Relaxed surfaces of Na2PdP2 (Cmcm)

Miller indices refer to the conventional cell with roughly a = 5.7 Å, b = 12.8 Å, c = 5.7 Å. A slab's termination, or an adsorbate's site, needn't be the most stable one. Unless it was free, the lattice is the bulk crystal's, which may come from another functional.

A (110) slab (12 Na, 12 P and 6 Pd atoms), relaxed in r2SCAN+rVV10:
30
Lattice="5.578 0 0 0 7.077 0 0 0 29.8927" pbc="T T F"
Na 1.394 1.513 7.683
P 1.394 5.628 8.156
Na 4.183 4.616 8.397
P 4.183 1.691 8.894
Pd 2.79 6.94 9.69
Pd 5.577 6.94 9.69
P 1.394 5.093 10.248
Na 1.394 2.326 10.845
P 4.183 1.254 11.03
Na 4.183 5.003 11.82
Na 1.394 6.66 12.767
P 1.394 3.442 13.466
Na 4.183 2.277 13.75
P 4.183 6.579 14.344
Pd 0 4.713 14.946
Pd 2.789 4.713 14.946
P 1.394 2.847 15.549
Na 1.394 0.072 16.143
P 4.183 5.984 16.426
Na 4.183 2.766 17.125
Na 1.394 4.422 18.073
P 1.394 1.094 18.863
Na 4.183 0.023 19.048
P 4.183 4.333 19.645
Pd 0.001 2.486 20.203
Pd 2.788 2.486 20.203
P 1.394 0.658 20.999
Na 1.394 4.81 21.496
P 4.183 3.798 21.737
Na 4.183 0.836 22.21
